Relaxed crystal structures

TiCrRe2 (Fm-3m), relaxed in PBE:
{"group": "Fm-3m", "cell": {"a": 6.094}, "sites": [["Ti", "4a", 0, 0, 0], ["Cr", "4b", 0.5, 0.5, 0.5], ["Re", "8c", 0.25, 0.25, 0.25]]}

TiMoRe2 (Fm-3m), relaxed in PBE:
{"group": "Fm-3m", "cell": {"a": 6.248}, "sites": [["Ti", "4a", 0, 0, 0], ["Mo", "4b", 0.5, 0.5, 0.5], ["Re", "8c", 0.25, 0.25, 0.25]]}

Ru2TiGe (Fm-3m), relaxed in PBE:
{"group": "Fm-3m", "cell": {"a": 6.081}, "sites": [["Ti", "4a", 0, 0, 0], ["Ge", "4b", 0.5, 0.5, 0.5], ["Ru", "8c", 0.25, 0.25, 0.25]]}

Ti2WMo3Re4 (R-3m), relaxed in r2SCAN:
{"group": "R-3m", "cell": {"a": 4.407, "c": 27.116}, "sites": [["W", "3a", 0, 0, 0], ["Ti", "6c", 0, 0, 0.1007], ["Re", "6c", 0, 0, 0.1997], ["Mo", "6c", 0, 0, 0.2991], ["Re", "6c", 0, 0, 0.4004], ["Mo", "3b", 0, 0, 0.5]]}
